Relaxed structures: P4/mmm FePt(001) on F-43m CdS(100)

5 cells of FePt(001) on 2 of CdS(100), with [2-10] along [001]; the film is strained by −3.9% and −3.9% in the plane and +4.3% along its normal. The learned potential PET-MAD placed the film on the substrate, for up to three pairs of terminations. DFT then relaxed up to 6 Å on each side of the interface, with the rest of the substrate held and the rest of the film rigid, and the same atoms of each slab alone.

The interface (16 Cd, 20 Fe, 20 Pt and 16 S atoms), relaxed in r2SCAN+rVV10:
72
Lattice="4.1451 4.1451 0 -4.1451 4.1451 0 0 0 50.4" pbc="T T F"
Cd 0.002 8.282 7.166
S -1.817 4.143 7.367
S 1.823 4.144 7.37
Cd -2.072 2.071 8.86
Cd -2.072 6.214 8.857
S 0.001 2.061 10.342
S 0 6.23 10.342
Cd 0 0 11.792
Cd 0 4.145 11.792
S -2.072 4.145 13.258
S 2.072 4.145 13.258
Cd -2.072 2.072 14.723
Cd 2.073 2.073 14.723
S 0 2.072 16.188
S 0 6.218 16.188
Cd 0 0 17.654
Cd 0 4.145 17.654
S -2.072 4.145 19.119
S 2.072 4.145 19.119
Cd -2.072 2.072 20.585
Cd 2.072 2.072 20.585
S 0 2.072 22.05
S 0 6.218 22.05
Cd 0 0 23.516
Cd 0 4.145 23.516
S 2.066 3.942 24.989
S -2.067 4.359 24.987
Cd -2.077 2.078 25.925
Cd 2.011 3.484 27.537
Cd -2.02 4.822 27.533
S -0.566 1.737 28.098
S 0.551 6.576 28.097
Fe -0.01 0.011 29.717
Fe 0.873 2.516 29.732
Fe -1.679 3.279 29.717
Fe 1.66 5.035 29.717
Fe -0.891 5.798 29.73
Pt 2.479 3.333 31.64
Pt -0.01 4.157 31.602
Pt -2.498 4.981 31.639
Pt -0.837 1.67 31.676
Pt 0.817 6.644 31.675
Fe -0.009 0.012 33.589
Fe 0.825 2.501 33.579
Fe -1.66 3.333 33.584
Fe 1.64 4.981 33.584
Fe -0.845 5.813 33.579
Pt -0.839 1.67 35.515
Pt 2.477 3.328 35.515
Pt -0.01 4.157 35.515
Pt -2.497 4.986 35.515
Pt 0.819 6.644 35.515
Fe -0.01 0.012 37.448
Fe 0.819 2.499 37.448
Fe -1.668 3.328 37.448
Fe 1.648 4.986 37.448
Fe -0.839 5.815 37.448
Pt -0.839 1.67 39.382
Pt 2.477 3.328 39.382
Pt -0.01 4.157 39.382
Pt -2.497 4.986 39.382
Pt 0.819 6.644 39.382
Fe -0.01 0.012 41.315
Fe 0.819 2.499 41.315
Fe -1.668 3.328 41.315
Fe 1.648 4.986 41.315
Fe -0.839 5.815 41.315
Pt -0.839 1.67 43.249
Pt 2.477 3.328 43.249
Pt -0.01 4.157 43.249
Pt -2.497 4.986 43.249
Pt 0.819 6.644 43.249

The strained slab of P4/mmm FePt(001) alone (20 Fe and 20 Pt atoms), relaxed in r2SCAN+rVV10:
40
Lattice="4.1451 4.1451 0 -4.1451 4.1451 0 0 0 26.88" pbc="T T F"
Fe -0.009 0.012 6.687
Fe 0.82 2.499 6.687
Fe -1.667 3.329 6.687
Fe 1.649 4.987 6.687
Fe -0.838 5.816 6.687
Pt -0.839 1.67 8.595
Pt 2.478 3.329 8.595
Pt -0.01 4.157 8.595
Pt -2.497 4.987 8.595
Pt 0.82 6.644 8.595
Fe -0.009 0.013 10.543
Fe 0.819 2.5 10.543
Fe -1.667 3.329 10.543
Fe 1.649 4.987 10.543
Fe -0.839 5.816 10.543
Pt -0.839 1.671 12.473
Pt 2.478 3.329 12.473
Pt -0.01 4.158 12.473
Pt -2.497 4.987 12.473
Pt 0.82 6.645 12.473
Fe -0.009 0.013 14.407
Fe 0.819 2.5 14.407
Fe -1.668 3.329 14.407
Fe 1.649 4.987 14.407
Fe -0.839 5.816 14.407
Pt -0.839 1.671 16.34
Pt 2.478 3.329 16.34
Pt -0.01 4.158 16.34
Pt -2.497 4.987 16.34
Pt 0.82 6.645 16.34
Fe -0.009 0.013 18.274
Fe 0.819 2.5 18.274
Fe -1.668 3.329 18.274
Fe 1.649 4.987 18.274
Fe -0.839 5.816 18.274
Pt -0.839 1.671 20.207
Pt 2.478 3.329 20.207
Pt -0.01 4.158 20.207
Pt -2.497 4.987 20.207
Pt 0.82 6.645 20.207

The interface (16 Cd, 20 Fe, 20 Pt and 16 S atoms), relaxed in r2SCAN+rVV10:
72
Lattice="4.1451 4.1451 0 -4.1451 4.1451 0 0 0 51.2" pbc="T T F"
S 1.972 4.136 6.545
Cd 2.097 2.537 8.304
Cd 2.101 5.748 8.292
S 0.008 2.068 9.707
S 0.016 6.221 9.703
Cd -4.126 4.144 11.18
Cd -0.021 4.146 11.175
S -2.072 4.145 12.633
S 2.072 4.145 12.633
Cd -2.072 2.072 14.099
Cd 2.073 2.073 14.099
S 0 2.072 15.564
S 0 6.218 15.564
Cd 0 0 17.03
Cd 0 4.145 17.03
S -2.072 4.145 18.495
S 2.072 4.145 18.495
Cd -2.072 2.072 19.961
Cd 2.072 2.072 19.961
S 0 2.072 21.426
S 0 6.218 21.426
Cd 0 0 22.892
Cd 0 4.145 22.892
S -2.072 4.145 24.357
S 2.072 4.145 24.357
Cd -2.097 2.109 25.805
Cd -2.052 6.184 25.836
S -0.021 2.099 27.259
S 0.024 6.191 27.32
Cd 3.561 4.148 28.675
Cd 0.562 4.068 28.787
S -2.069 4.656 29.655
Fe 1.324 2.296 31.05
Fe -1.185 3.023 31.082
Fe 2.156 4.717 31.061
Fe -0.287 5.597 31.074
Fe -3.643 3.901 31.175
Pt -0.332 1.425 32.981
Pt 2.986 3.073 32.992
Pt 0.498 3.903 32.974
Pt 1.328 6.385 33.007
Pt -1.984 4.738 33.083
Fe 1.317 2.264 34.945
Fe -1.149 3.068 34.947
Fe -3.656 3.903 34.947
Fe 2.16 4.732 34.939
Fe -0.315 5.574 34.951
Pt -0.328 1.424 36.877
Pt 2.988 3.082 36.877
Pt 0.501 3.911 36.877
Pt -1.986 4.74 36.877
Pt 1.33 6.398 36.877
Fe 1.33 2.253 38.81
Fe -1.157 3.082 38.81
Fe -3.644 3.911 38.81
Fe 2.159 4.74 38.81
Fe -0.328 5.569 38.81
Pt -0.328 1.424 40.744
Pt 2.988 3.082 40.744
Pt 0.501 3.911 40.744
Pt -1.986 4.74 40.744
Pt 1.33 6.398 40.744
Fe 1.33 2.253 42.677
Fe -1.157 3.082 42.677
Fe -3.644 3.911 42.677
Fe 2.159 4.74 42.677
Fe -0.328 5.569 42.677
Pt -0.328 1.424 44.611
Pt 2.988 3.082 44.611
Pt 0.501 3.911 44.611
Pt -1.986 4.74 44.611
Pt 1.33 6.398 44.611
